Relaxed structures from a DFT study of these cases:
- trimethylgallium adsorbed on a full inhibitor layer of (dimethylamino)trimethylsilane (bound by SiMe3(NMe2) → SiC5H14N* + ½ H2; 2.0 per nm²) on bare Mo(110)
- the reaction GaMe3 → GaMe2* + Me* (GaMe3 = trimethylgallium) at a full inhibitor layer of (dimethylamino)trimethylsilane (bound by SiMe3(NMe2) → SiC5H14N* + ½ H2; 2.0 per nm²) on bare Mo(110)
- the reaction GaMe3 → C3H8Ga* + H* (by C-H scission; GaMe3 = trimethylgallium) at a full inhibitor layer of (dimethylamino)trimethylsilane (bound by SiMe3(NMe2) → SiC5H14N* + ½ H2; 2.0 per nm²) on bare Mo(110)
- the reaction [C5H14NSi]* + GaMe3 → Me* + [C5H14NSi]GaMe2* (GaMe3 = trimethylgallium) at a full inhibitor layer of (dimethylamino)trimethylsilane (bound by SiMe3(NMe2) → SiC5H14N* + ½ H2; 2.0 per nm²) on bare Mo(110)
- trimethylgallium adsorbed on a full inhibitor layer of (dimethylamino)trimethylsilane (bound by SiMe3(NMe2) → SiC5H14N* + ½ H2; 2.0 per nm²), less one molecule per cell, on bare Mo(110)
- the reaction GaMe3 → GaMe2* + Me* (GaMe3 = trimethylgallium) at a full inhibitor layer of (dimethylamino)trimethylsilane (bound by SiMe3(NMe2) → SiC5H14N* + ½ H2; 2.0 per nm²), less one molecule per cell, on bare Mo(110)

They can include metastable forms and reference structures, such as a clean host or a free molecule. Learned potentials proposed many of the starting structures, and made any amorphous part.

A slab (C18GaH51Mo88N3Si3), relaxed in r2SCAN+rVV10 with the first 44 atoms held:
164
Lattice="12.9631 0 0 -6.1003 11.8623 0 0 0 27.5" pbc="T T F"
Mo 6.482 0 6
Mo 9.15 0.539 6
Mo 11.819 1.078 6
Mo 1.525 1.618 6
Mo 4.194 2.157 6
Mo 6.863 2.696 6
Mo 9.532 3.235 6
Mo -0.762 3.774 6
Mo 1.906 4.314 6
Mo 4.575 4.853 6
Mo 7.244 5.392 6
Mo -3.05 5.931 6
Mo -0.381 6.47 6
Mo 2.288 7.01 6
Mo 4.957 7.549 6
Mo 7.625 8.088 6
Mo -2.669 8.627 6
Mo 0 9.166 6
Mo 2.669 9.706 6
Mo 5.338 10.245 6
Mo -4.957 10.784 6
Mo -2.288 11.323 6
Mo 0 0 8.223
Mo 2.669 0.539 8.223
Mo 5.338 1.078 8.223
Mo 8.007 1.618 8.223
Mo 10.676 2.157 8.223
Mo 0.381 2.696 8.223
Mo 3.05 3.235 8.223
Mo 5.719 3.774 8.223
Mo 8.388 4.314 8.223
Mo -1.906 4.853 8.223
Mo 0.763 5.392 8.223
Mo 3.431 5.931 8.223
Mo 6.1 6.47 8.223
Mo 8.769 7.01 8.223
Mo -1.525 7.549 8.223
Mo 1.144 8.088 8.223
Mo 3.813 8.627 8.223
Mo 6.482 9.166 8.223
Mo -3.813 9.706 8.223
Mo -1.144 10.245 8.223
Mo 1.525 10.784 8.223
Mo 4.194 11.323 8.223
Mo -0.757 3.76 10.427
Mo 2.268 7.022 10.43
Mo 7.606 8.093 10.441
Mo -0.002 9.175 10.444
Mo 5.352 10.24 10.436
Mo 6.484 0.008 10.471
Mo 9.143 0.535 10.457
Mo 11.816 1.081 10.455
Mo 1.529 1.616 10.461
Mo 4.203 2.131 10.46
Mo 6.87 2.709 10.466
Mo 9.521 3.24 10.476
Mo 1.9 4.318 10.462
Mo 4.576 4.846 10.456
Mo 7.244 5.391 10.503
Mo 9.893 5.926 10.469
Mo -0.386 6.463 10.465
Mo 4.954 7.539 10.46
Mo -2.677 8.618 10.469
Mo 2.682 9.715 10.459
Mo -4.938 10.798 10.466
Mo -2.286 11.317 10.452
Mo 12.941 0.02 12.581
Mo 5.309 1.08 12.583
Mo 8.044 1.604 12.62
Mo 10.72 2.212 12.583
Mo 2.984 3.223 12.571
Mo 5.662 3.801 12.635
Mo -1.94 4.86 12.569
Mo 0.816 5.397 12.59
Mo 3.461 5.95 12.609
Mo 6.127 6.491 12.649
Mo 8.802 6.973 12.643
Mo -1.478 7.617 12.622
Mo 1.165 8.088 12.581
Mo 3.819 8.629 12.569
Mo 6.49 9.151 12.568
Mo -3.806 9.705 12.582
Mo -1.127 10.231 12.587
Mo 4.184 11.368 12.61
Mo 2.634 0.524 12.735
Mo 0.379 2.672 12.654
Mo 1.508 10.743 12.654
Mo 8.358 4.235 12.769
C -2.562 6.462 14.312
C 4.989 5.442 14.363
C 2.536 11.701 14.428
C 1.5 3.364 14.504
H -1.877 5.542 14.464
H 2.625 3.546 14.576
H 3.659 11.637 14.621
H 8.397 0.921 14.652
H 5.182 4.395 14.709
H 3.92 5.643 14.667
H -1.865 7.27 14.694
H 1.11 4.292 14.97
H 5.573 6.101 15.025
H 4.674 0.307 15.199
N 2.603 0.68 15.193
H 12.331 0.502 15.325
H 4.252 2.017 15.347
H 10.721 3.62 15.329
H 3.4 8.518 15.258
H 9.458 2.408 15.445
N 8.742 4.391 15.435
H 0.63 8.615 15.434
H 4.639 9.786 15.364
H -3.089 10.489 15.429
H -4.808 10.887 15.422
H 7.178 7.368 15.461
H -0.508 9.929 15.534
C 3.965 1.01 15.66
Si 1.412 1.95 15.713
H 7.112 3.104 15.768
C 9.762 3.395 15.803
Si 9.313 6.062 15.756
C -3.831 11.222 15.77
Si 1.762 10.868 15.894
H 6.763 4.812 16.042
C 3.991 9.128 15.952
C 0.42 9.542 15.972
C -0.23 1.146 16.113
H 2.106 6.77 16.14
C 7.515 4.041 16.164
C 7.946 7.245 16.226
H -0.966 1.936 16.287
H 8.408 8.23 16.357
H 6.517 0.926 16.497
H 4.619 8.466 16.558
H 4.043 0.928 16.754
N 3.087 9.924 16.836
H 9.897 3.348 16.896
H -3.814 11.255 16.872
H -0.126 0.568 17.038
H 0.138 9.315 17.031
C 7.258 0.346 17.054
H -1.637 5.436 17.132
H 4.432 11.551 17.067
H 7.716 3.912 17.24
C 2.073 6.79 17.232
H 7.493 6.954 17.18
H 8.049 1.042 17.339
H 2.905 3.187 17.325
C -2.547 6.02 17.291
C 1.983 2.604 17.393
H -2.243 7.045 17.53
H 1.186 6.249 17.566
H 2.951 6.263 17.615
C 3.927 10.802 17.684
H 1.204 3.269 17.78
Ga 2.02 8.603 17.91
H 0.666 11.834 17.955
H 2.131 1.812 18.133
H 9.902 5.619 18.17
H 4.693 10.205 18.187
H 3.318 11.306 18.432
H 1.348 10.405 19.62
C 1.556 9.336 19.654
H 0.687 8.821 20.063
H 2.391 9.179 20.343

A slab (C18GaH51Mo88N3Si3), relaxed in r2SCAN+rVV10 with the first 44 atoms held:
164
Lattice="12.9631 0 0 -6.1003 11.8623 0 0 0 27.5" pbc="T T F"
Mo 6.482 0 6
Mo 9.15 0.539 6
Mo 11.819 1.078 6
Mo 1.525 1.618 6
Mo 4.194 2.157 6
Mo 6.863 2.696 6
Mo 9.532 3.235 6
Mo -0.762 3.774 6
Mo 1.906 4.314 6
Mo 4.575 4.853 6
Mo 7.244 5.392 6
Mo -3.05 5.931 6
Mo -0.381 6.47 6
Mo 2.288 7.01 6
Mo 4.957 7.549 6
Mo 7.625 8.088 6
Mo -2.669 8.627 6
Mo 0 9.166 6
Mo 2.669 9.706 6
Mo 5.338 10.245 6
Mo -4.957 10.784 6
Mo -2.288 11.323 6
Mo 0 0 8.223
Mo 2.669 0.539 8.223
Mo 5.338 1.078 8.223
Mo 8.007 1.618 8.223
Mo 10.676 2.157 8.223
Mo 0.381 2.696 8.223
Mo 3.05 3.235 8.223
Mo 5.719 3.774 8.223
Mo 8.388 4.314 8.223
Mo -1.906 4.853 8.223
Mo 0.763 5.392 8.223
Mo 3.431 5.931 8.223
Mo 6.1 6.47 8.223
Mo 8.769 7.01 8.223
Mo -1.525 7.549 8.223
Mo 1.144 8.088 8.223
Mo 3.813 8.627 8.223
Mo 6.482 9.166 8.223
Mo -3.813 9.706 8.223
Mo -1.144 10.245 8.223
Mo 1.525 10.784 8.223
Mo 4.194 11.323 8.223
Mo -0.757 3.76 10.427
Mo 2.27 7.022 10.43
Mo 7.605 8.094 10.44
Mo -0.001 9.175 10.443
Mo 5.351 10.241 10.436
Mo 6.484 0.008 10.471
Mo 9.142 0.535 10.458
Mo 11.816 1.082 10.455
Mo 1.528 1.617 10.462
Mo 4.203 2.131 10.461
Mo 6.87 2.709 10.466
Mo 9.521 3.24 10.476
Mo 1.9 4.317 10.462
Mo 4.576 4.845 10.457
Mo 7.243 5.392 10.502
Mo 9.893 5.926 10.469
Mo -0.385 6.464 10.467
Mo 4.954 7.539 10.46
Mo -2.677 8.617 10.469
Mo 2.682 9.715 10.458
Mo -4.938 10.799 10.466
Mo -2.286 11.316 10.452
Mo 12.944 0.02 12.581
Mo 5.31 1.082 12.583
Mo 8.042 1.604 12.622
Mo 10.72 2.211 12.583
Mo 2.981 3.223 12.575
Mo 5.662 3.801 12.636
Mo -1.939 4.86 12.568
Mo 0.815 5.403 12.586
Mo 3.459 5.952 12.61
Mo 6.129 6.49 12.647
Mo 8.802 6.974 12.645
Mo -1.48 7.618 12.622
Mo 1.165 8.09 12.582
Mo 3.819 8.63 12.568
Mo 6.491 9.151 12.569
Mo -3.808 9.703 12.583
Mo -1.128 10.231 12.585
Mo 4.183 11.37 12.609
Mo 2.636 0.521 12.736
Mo 0.383 2.669 12.658
Mo 1.508 10.743 12.653
Mo 8.359 4.236 12.768
C -2.561 6.462 14.313
C 4.989 5.438 14.362
C 2.534 11.697 14.429
C 1.504 3.345 14.517
H -1.879 5.54 14.463
H 2.625 3.548 14.586
H 3.657 11.64 14.622
H 8.39 0.916 14.657
H 5.181 4.391 14.709
H 3.921 5.639 14.666
H -1.863 7.269 14.696
H 1.097 4.266 14.979
H 5.578 6.096 15.021
H 4.696 0.313 15.18
N 2.621 0.665 15.19
H 3.43 8.521 15.212
H 12.338 0.493 15.321
H 4.257 2.016 15.347
H 10.729 3.623 15.338
H 4.649 9.807 15.349
H 9.468 2.408 15.442
N 8.748 4.39 15.44
H 0.602 8.625 15.408
H -3.061 10.474 15.412
H -4.782 10.866 15.419
H 7.186 7.369 15.457
H -0.516 9.951 15.531
C 3.982 1.004 15.652
Si 1.426 1.928 15.721
H 7.119 3.099 15.767
C 9.769 3.394 15.807
Si 9.317 6.061 15.76
C -3.803 11.202 15.763
C 4.01 9.127 15.92
Si 1.768 10.854 15.896
H 6.766 4.807 16.039
H 2.023 6.76 15.979
C 0.408 9.547 15.961
C -0.214 1.119 16.118
C 7.52 4.036 16.165
C 7.945 7.24 16.229
H -0.946 1.91 16.313
H 8.405 8.224 16.376
H 4.648 8.462 16.512
H 6.527 0.901 16.552
H 4.067 0.912 16.745
N 3.09 9.885 16.819
H 9.9 3.342 16.9
H -3.78 11.228 16.865
H -0.107 0.523 17.031
H 0.128 9.311 17.018
C 7.29 0.323 17.08
H -1.622 5.453 17.126
C 2.124 6.735 17.068
H 4.406 11.525 17.119
H 7.716 3.907 17.242
H 7.482 6.939 17.175
H 8.086 1.023 17.342
H 2.922 3.158 17.336
C -2.537 6.027 17.291
H 3.085 6.271 17.308
C 2.001 2.573 17.403
H 1.333 6.108 17.483
H -2.243 7.054 17.533
C 3.911 10.744 17.705
H 1.222 3.235 17.797
Ga 2.026 8.511 17.832
H 0.733 11.805 17.996
H 2.153 1.778 18.139
H 9.921 5.617 18.171
H 4.684 10.141 18.187
H 3.29 11.208 18.469
C 1.518 9.167 19.594
H 1.216 10.214 19.581
H 0.698 8.57 19.994
H 2.366 9.069 20.276

A slab (C13GaH37Mo88N2Si2), relaxed in r2SCAN+rVV10 with the first 44 atoms held:
143
Lattice="12.9631 0 0 -6.1003 11.8623 0 0 0 25" pbc="T T F"
Mo 6.482 0 6
Mo 9.15 0.539 6
Mo 11.819 1.078 6
Mo 1.525 1.618 6
Mo 4.194 2.157 6
Mo 6.863 2.696 6
Mo 9.532 3.235 6
Mo -0.762 3.774 6
Mo 1.906 4.314 6
Mo 4.575 4.853 6
Mo 7.244 5.392 6
Mo -3.05 5.931 6
Mo -0.381 6.47 6
Mo 2.288 7.01 6
Mo 4.957 7.549 6
Mo 7.625 8.088 6
Mo -2.669 8.627 6
Mo 0 9.166 6
Mo 2.669 9.706 6
Mo 5.338 10.245 6
Mo -4.957 10.784 6
Mo -2.288 11.323 6
Mo 0 0 8.223
Mo 2.669 0.539 8.223
Mo 5.338 1.078 8.223
Mo 8.007 1.618 8.223
Mo 10.676 2.157 8.223
Mo 0.381 2.696 8.223
Mo 3.05 3.235 8.223
Mo 5.719 3.774 8.223
Mo 8.388 4.314 8.223
Mo -1.906 4.853 8.223
Mo 0.763 5.392 8.223
Mo 3.431 5.931 8.223
Mo 6.1 6.47 8.223
Mo 8.769 7.01 8.223
Mo -1.525 7.549 8.223
Mo 1.144 8.088 8.223
Mo 3.813 8.627 8.223
Mo 6.482 9.166 8.223
Mo -3.813 9.706 8.223
Mo -1.144 10.245 8.223
Mo 1.525 10.784 8.223
Mo 4.194 11.323 8.223
Mo 6.481 0.009 10.449
Mo -0.762 3.754 10.426
Mo 4.963 7.548 10.442
Mo 7.609 8.101 10.432
Mo 9.145 0.53 10.463
Mo 11.818 1.088 10.451
Mo 1.53 1.622 10.471
Mo 4.195 2.14 10.464
Mo 6.876 2.714 10.464
Mo 9.538 3.235 10.459
Mo 1.899 4.308 10.465
Mo 4.57 4.851 10.455
Mo 7.243 5.402 10.471
Mo 9.894 5.916 10.464
Mo -0.379 6.469 10.47
Mo 2.297 7.031 10.471
Mo -2.672 8.614 10.468
Mo 0.007 9.175 10.482
Mo 2.656 9.694 10.488
Mo 5.327 10.237 10.464
Mo -4.943 10.801 10.461
Mo -2.28 11.317 10.452
Mo 8.019 1.645 12.549
Mo 0.779 5.386 12.549
Mo 6.537 9.16 12.547
Mo 0.004 0.023 12.587
Mo 5.325 1.094 12.584
Mo 10.684 2.176 12.595
Mo 3.025 3.297 12.613
Mo 5.697 3.78 12.585
Mo -1.942 4.842 12.57
Mo 3.476 5.957 12.569
Mo 6.128 6.464 12.581
Mo 8.8 6.956 12.615
Mo -1.55 7.586 12.618
Mo -3.807 9.705 12.585
Mo -1.148 10.226 12.564
Mo 4.224 11.355 12.552
Mo 2.666 0.513 12.699
Mo 0.403 2.66 12.658
Mo 1.123 8.043 12.7
Mo 3.858 8.604 12.698
Mo 1.492 10.824 12.69
Mo 8.326 4.253 12.785
C -2.672 6.411 14.341
C 1.53 3.225 14.545
H -2.028 5.472 14.52
H 2.625 3.531 14.641
H 0.455 7.169 14.6
H 4.952 8.544 14.632
H 1.27 11.85 14.727
H -2.037 7.192 14.827
Ga 2.278 9.284 14.811
H 4.869 0.37 15.028
H 1.042 4.087 15.033
N 2.767 0.584 15.103
H 12.552 0.143 15.155
H 4.307 2.047 15.247
N 8.411 4.304 15.186
H 8.999 2.279 15.345
H 6.725 7.032 15.289
H -2.756 10.428 15.321
H -4.509 10.693 15.331
H 10.341 3.426 15.378
H 6.333 4.726 15.372
C 1.009 7.793 15.351
C 4.172 8.866 15.366
C 1.641 11.084 15.446
C 4.119 1.009 15.527
H 6.774 3.018 15.512
Si 8.996 5.969 15.625
Si 1.498 1.752 15.685
C 9.317 3.257 15.721
C -3.553 11.096 15.67
C 7.077 4.036 15.775
H 4.583 9.762 15.835
H 1.602 7.071 15.918
H 7.907 8.145 15.937
C -0.111 0.836 15.951
H 12.039 1.564 16.04
C 7.56 7.109 15.988
H 0.227 8.233 15.974
H 2.474 11.559 15.967
H 4.131 8.04 16.08
H 0.808 10.911 16.133
H 4.255 0.892 16.611
H 9.295 3.242 16.818
H -3.533 11.118 16.771
H -0.061 0.267 16.886
H 7.105 4.123 16.871
H 7.19 6.92 17.002
H -2.121 5.284 17.193
C 9.912 5.851 17.264
C 2.007 2.319 17.407
H 2.897 2.952 17.393
H -2.792 6.865 17.583
H 1.193 2.913 17.833
H 2.19 1.487 18.092
H 9.301 5.411 18.057

A slab (C13GaH37Mo88N2Si2), relaxed in r2SCAN+rVV10 with the first 44 atoms held:
143
Lattice="12.9631 0 0 -6.1003 11.8623 0 0 0 25" pbc="T T F"
Mo 6.482 0 6
Mo 9.15 0.539 6
Mo 11.819 1.078 6
Mo 1.525 1.618 6
Mo 4.194 2.157 6
Mo 6.863 2.696 6
Mo 9.532 3.235 6
Mo -0.762 3.774 6
Mo 1.906 4.314 6
Mo 4.575 4.853 6
Mo 7.244 5.392 6
Mo -3.05 5.931 6
Mo -0.381 6.47 6
Mo 2.288 7.01 6
Mo 4.957 7.549 6
Mo 7.625 8.088 6
Mo -2.669 8.627 6
Mo 0 9.166 6
Mo 2.669 9.706 6
Mo 5.338 10.245 6
Mo -4.957 10.784 6
Mo -2.288 11.323 6
Mo 0 0 8.223
Mo 2.669 0.539 8.223
Mo 5.338 1.078 8.223
Mo 8.007 1.618 8.223
Mo 10.676 2.157 8.223
Mo 0.381 2.696 8.223
Mo 3.05 3.235 8.223
Mo 5.719 3.774 8.223
Mo 8.388 4.314 8.223
Mo -1.906 4.853 8.223
Mo 0.763 5.392 8.223
Mo 3.431 5.931 8.223
Mo 6.1 6.47 8.223
Mo 8.769 7.01 8.223
Mo -1.525 7.549 8.223
Mo 1.144 8.088 8.223
Mo 3.813 8.627 8.223
Mo 6.482 9.166 8.223
Mo -3.813 9.706 8.223
Mo -1.144 10.245 8.223
Mo 1.525 10.784 8.223
Mo 4.194 11.323 8.223
Mo -0.762 3.753 10.416
Mo 4.586 4.833 10.444
Mo 2.296 7.01 10.446
Mo 7.605 8.105 10.417
Mo 5.343 10.244 10.434
Mo -2.3 11.332 10.419
Mo 6.491 0.013 10.466
Mo 9.142 0.535 10.462
Mo 11.815 1.078 10.461
Mo 1.53 1.622 10.469
Mo 4.193 2.133 10.466
Mo 6.875 2.721 10.459
Mo 9.525 3.237 10.482
Mo 1.906 4.309 10.462
Mo 7.255 5.406 10.483
Mo 9.902 5.93 10.471
Mo -0.384 6.466 10.482
Mo 4.957 7.544 10.46
Mo -2.69 8.613 10.465
Mo -0.014 9.16 10.45
Mo 2.671 9.703 10.482
Mo -4.942 10.804 10.463
Mo 12.923 0.022 12.578
Mo 5.314 1.082 12.575
Mo 8.047 1.591 12.63
Mo 10.721 2.229 12.585
Mo 3.018 3.322 12.603
Mo 5.707 3.783 12.582
Mo -1.948 4.863 12.597
Mo 0.723 5.349 12.559
Mo 3.435 5.97 12.609
Mo 6.15 6.474 12.578
Mo 8.823 6.981 12.612
Mo 3.867 8.642 12.623
Mo 6.5 9.164 12.554
Mo -3.815 9.702 12.575
Mo -1.155 10.252 12.55
Mo 4.161 11.333 12.637
Mo 2.655 0.521 12.703
Mo 0.396 2.671 12.656
Mo -1.483 7.607 12.736
Mo 1.211 8.035 12.693
Mo 1.485 10.749 12.668
Mo 8.321 4.219 12.803
C -2.746 6.398 14.326
C 2.929 7.498 14.354
C 2.55 11.845 14.365
C 1.513 3.311 14.516
H -2.162 5.429 14.537
H 2.619 3.581 14.615
Ga -0.155 9.189 14.63
H 8.334 1.009 14.689
H 3.2 6.468 14.715
H 1.866 7.648 14.708
H 3.604 11.732 14.733
H -2.044 7.165 14.775
H 1.047 4.196 14.989
H 3.531 8.186 14.975
H 1.952 11.17 15.001
H 4.79 0.351 15.13
N 2.696 0.649 15.129
H 12.458 0.311 15.212
H 6.578 7.04 15.179
H 4.289 2.054 15.272
N 8.405 4.371 15.258
H 6.307 4.677 15.368
H -2.906 10.477 15.382
H -4.649 10.808 15.378
H 10.388 3.644 15.529
C 4.054 1.034 15.582
H 9.134 2.415 15.589
H 6.836 3.005 15.595
Si 8.898 6.079 15.617
Si 1.459 1.861 15.69
C -3.681 11.177 15.715
C 7.076 4.047 15.822
H 7.704 8.216 15.816
C 9.375 3.436 15.878
C 7.4 7.168 15.889
C -0.177 1.007 15.991
H 12.006 1.772 16.068
C 0 9.225 16.605
H 4.145 0.953 16.674
H -3.664 11.218 16.815
H -0.141 0.464 16.941
H 7.061 4.183 16.913
H 7.018 6.992 16.902
H 0.46 10.156 16.943
H 9.344 3.505 16.972
H 0.604 8.39 16.967
H -0.992 9.152 17.058
H -2.235 5.618 17.286
C 9.769 6.139 17.284
C 1.987 2.469 17.392
H 2.893 3.077 17.36
H -2.993 7.189 17.52
H 1.187 3.096 17.796
H 2.147 1.654 18.103
H 9.157 5.74 18.097

A slab (C13GaH37Mo88N2Si2), relaxed in r2SCAN+rVV10 with the first 44 atoms held:
143
Lattice="12.9631 0 0 -6.1003 11.8623 0 0 0 25" pbc="T T F"
Mo 6.482 0 6
Mo 9.15 0.539 6
Mo 11.819 1.078 6
Mo 1.525 1.618 6
Mo 4.194 2.157 6
Mo 6.863 2.696 6
Mo 9.532 3.235 6
Mo -0.762 3.774 6
Mo 1.906 4.314 6
Mo 4.575 4.853 6
Mo 7.244 5.392 6
Mo -3.05 5.931 6
Mo -0.381 6.47 6
Mo 2.288 7.01 6
Mo 4.957 7.549 6
Mo 7.625 8.088 6
Mo -2.669 8.627 6
Mo 0 9.166 6
Mo 2.669 9.706 6
Mo 5.338 10.245 6
Mo -4.957 10.784 6
Mo -2.288 11.323 6
Mo 0 0 8.223
Mo 2.669 0.539 8.223
Mo 5.338 1.078 8.223
Mo 8.007 1.618 8.223
Mo 10.676 2.157 8.223
Mo 0.381 2.696 8.223
Mo 3.05 3.235 8.223
Mo 5.719 3.774 8.223
Mo 8.388 4.314 8.223
Mo -1.906 4.853 8.223
Mo 0.763 5.392 8.223
Mo 3.431 5.931 8.223
Mo 6.1 6.47 8.223
Mo 8.769 7.01 8.223
Mo -1.525 7.549 8.223
Mo 1.144 8.088 8.223
Mo 3.813 8.627 8.223
Mo 6.482 9.166 8.223
Mo -3.813 9.706 8.223
Mo -1.144 10.245 8.223
Mo 1.525 10.784 8.223
Mo 4.194 11.323 8.223
Mo 6.48 0.008 10.45
Mo -0.76 3.754 10.426
Mo 4.963 7.549 10.441
Mo 7.609 8.102 10.431
Mo 9.144 0.531 10.462
Mo 11.817 1.087 10.45
Mo 1.53 1.621 10.47
Mo 4.196 2.138 10.463
Mo 6.876 2.714 10.463
Mo 9.538 3.235 10.459
Mo 1.899 4.309 10.465
Mo 4.57 4.851 10.452
Mo 7.244 5.403 10.471
Mo 9.894 5.918 10.464
Mo -0.379 6.469 10.471
Mo 2.297 7.032 10.472
Mo -2.672 8.614 10.468
Mo 0.007 9.174 10.482
Mo 2.655 9.695 10.49
Mo 5.325 10.237 10.463
Mo -4.942 10.801 10.462
Mo -2.28 11.316 10.451
Mo 6.538 9.159 12.548
Mo 0.003 0.024 12.585
Mo 5.323 1.095 12.583
Mo 8.018 1.646 12.55
Mo 10.685 2.176 12.596
Mo 3.027 3.294 12.605
Mo 5.697 3.783 12.585
Mo -1.942 4.839 12.571
Mo 0.781 5.382 12.553
Mo 3.481 5.963 12.569
Mo 6.126 6.466 12.577
Mo 8.802 6.956 12.616
Mo -1.547 7.585 12.616
Mo -3.804 9.705 12.584
Mo -1.15 10.226 12.567
Mo 4.226 11.357 12.553
Mo 2.662 0.516 12.704
Mo 0.4 2.659 12.657
Mo 1.124 8.042 12.702
Mo 3.856 8.603 12.698
Mo 1.49 10.826 12.688
Mo 8.323 4.259 12.782
C -2.66 6.405 14.338
C 1.532 3.258 14.528
H -2.02 5.462 14.515
H 2.631 3.555 14.619
H 0.46 7.172 14.607
H 4.954 8.529 14.623
H 1.279 11.852 14.737
H -2.019 7.184 14.822
Ga 2.282 9.289 14.811
H 4.853 0.367 15.034
H 1.055 4.129 15.014
N 2.753 0.608 15.109
H 12.545 0.191 15.198
H 4.311 2.052 15.241
N 8.386 4.328 15.185
H 8.908 2.285 15.343
H 6.786 7.12 15.319
H -2.798 10.446 15.345
H 10.284 3.39 15.397
H 6.323 4.822 15.355
C 1.015 7.797 15.356
C 4.177 8.858 15.356
H -4.546 10.735 15.355
C 4.111 1.018 15.529
H 6.702 3.098 15.482
C 1.659 11.09 15.455
Si 9.017 5.974 15.634
Si 1.499 1.798 15.686
C 9.252 3.251 15.727
C -3.585 11.129 15.689
C 7.037 4.103 15.759
H 4.596 9.75 15.826
H 1.612 7.077 15.921
C -0.118 0.904 15.975
H 12.04 1.643 16.033
C 7.625 7.16 16.014
H 0.235 8.237 15.982
H 8.014 8.182 15.964
H 2.5 11.567 15.964
H 4.131 8.031 16.069
H 0.836 10.921 16.154
H 4.247 0.908 16.613
H 9.215 3.23 16.824
H -3.562 11.162 16.789
H -0.08 0.368 16.93
H 7.056 4.178 16.856
H 7.254 6.984 17.03
H -2.104 5.213 17.171
C 9.952 5.813 17.259
C 2.028 2.389 17.393
H 2.932 3.001 17.365
H -2.711 6.817 17.576
H 1.228 3.01 17.807
H 2.193 1.566 18.095
H 9.338 5.392 18.06

A slab (C13GaH37Mo88N2Si2), relaxed in r2SCAN+rVV10 with the first 44 atoms held:
143
Lattice="12.9631 0 0 -6.1003 11.8623 0 0 0 25" pbc="T T F"
Mo 6.482 0 6
Mo 9.15 0.539 6
Mo 11.819 1.078 6
Mo 1.525 1.618 6
Mo 4.194 2.157 6
Mo 6.863 2.696 6
Mo 9.532 3.235 6
Mo -0.762 3.774 6
Mo 1.906 4.314 6
Mo 4.575 4.853 6
Mo 7.244 5.392 6
Mo -3.05 5.931 6
Mo -0.381 6.47 6
Mo 2.288 7.01 6
Mo 4.957 7.549 6
Mo 7.625 8.088 6
Mo -2.669 8.627 6
Mo 0 9.166 6
Mo 2.669 9.706 6
Mo 5.338 10.245 6
Mo -4.957 10.784 6
Mo -2.288 11.323 6
Mo 0 0 8.223
Mo 2.669 0.539 8.223
Mo 5.338 1.078 8.223
Mo 8.007 1.618 8.223
Mo 10.676 2.157 8.223
Mo 0.381 2.696 8.223
Mo 3.05 3.235 8.223
Mo 5.719 3.774 8.223
Mo 8.388 4.314 8.223
Mo -1.906 4.853 8.223
Mo 0.763 5.392 8.223
Mo 3.431 5.931 8.223
Mo 6.1 6.47 8.223
Mo 8.769 7.01 8.223
Mo -1.525 7.549 8.223
Mo 1.144 8.088 8.223
Mo 3.813 8.627 8.223
Mo 6.482 9.166 8.223
Mo -3.813 9.706 8.223
Mo -1.144 10.245 8.223
Mo 1.525 10.784 8.223
Mo 4.194 11.323 8.223
Mo -0.75 3.769 10.428
Mo 4.592 4.827 10.428
Mo 7.601 8.101 10.437
Mo -0.023 9.176 10.422
Mo -2.294 11.326 10.445
Mo 6.489 0.01 10.463
Mo 9.153 0.534 10.464
Mo 11.822 1.083 10.461
Mo 1.529 1.628 10.473
Mo 4.191 2.136 10.465
Mo 6.882 2.712 10.463
Mo 9.534 3.239 10.478
Mo 1.901 4.309 10.469
Mo 7.247 5.396 10.473
Mo 9.897 5.922 10.47
Mo -0.39 6.464 10.47
Mo 2.306 7.029 10.453
Mo 4.963 7.541 10.453
Mo -2.684 8.619 10.463
Mo 2.67 9.713 10.473
Mo 5.325 10.223 10.467
Mo -4.948 10.801 10.464
Mo 3.489 5.903 12.546
Mo 6.501 9.16 12.546
Mo -1.133 10.216 12.544
Mo 12.929 0.023 12.59
Mo 5.316 1.078 12.586
Mo 8.063 1.604 12.617
Mo 10.736 2.236 12.587
Mo 3.026 3.307 12.636
Mo 5.71 3.773 12.564
Mo -1.922 4.871 12.588
Mo 0.779 5.441 12.627
Mo 6.139 6.454 12.6
Mo 8.798 6.961 12.601
Mo -1.526 7.606 12.65
Mo 1.093 8.122 12.559
Mo -3.821 9.709 12.584
Mo 1.487 10.749 12.626
Mo 4.171 11.367 12.607
Mo 2.659 0.518 12.689
Mo 0.415 2.694 12.657
Mo 8.336 4.211 12.812
Mo 3.828 8.586 12.803
C -2.682 6.458 14.334
C 2.526 11.814 14.347
H -2.065 5.511 14.538
C 1.541 3.184 14.567
H 4.61 9.327 14.63
H 8.293 0.938 14.743
H 2.622 3.516 14.68
Ga 2.402 7.14 14.661
H -2.023 7.233 14.807
H 3.556 11.663 14.753
H 1.885 11.074 14.876
H 4.863 0.316 15.026
H 1.029 4.034 15.048
H 12.544 0.112 15.121
N 2.758 0.536 15.093
N 8.492 4.356 15.236
H 6.61 6.947 15.184
C 3.878 8.658 15.168
H 4.302 1.994 15.258
H -2.769 10.375 15.285
H -4.524 10.647 15.29
H 6.39 4.619 15.415
C 4.111 0.952 15.526
H 9.282 2.411 15.485
H 10.499 3.678 15.47
H 6.956 2.959 15.613
Si 8.956 6.07 15.607
C -3.567 11.04 15.638
Si 1.498 1.703 15.689
C 9.494 3.428 15.815
C 7.185 4.004 15.84
H 4.5 8.04 15.818
H 7.691 8.175 15.807
H 3.263 9.329 15.771
C -0.12 0.795 15.927
C 7.429 7.117 15.89
H 12.037 1.529 16.02
H 1.064 5.958 16.52
C 1.953 6.59 16.508
H 4.239 0.826 16.609
H -3.552 11.046 16.739
H -0.085 0.212 16.854
H 9.467 3.456 16.911
H 7.207 4.133 16.932
H 2.786 6.034 16.944
H 7.056 6.931 16.904
H 1.763 7.473 17.122
H -2.172 5.613 17.271
C -3.142 6.112 17.278
C 1.999 2.245 17.421
H 2.896 2.868 17.42
H -2.968 7.16 17.543
H 1.189 2.848 17.842
H 2.163 1.405 18.101
H 9.213 5.677 18.076
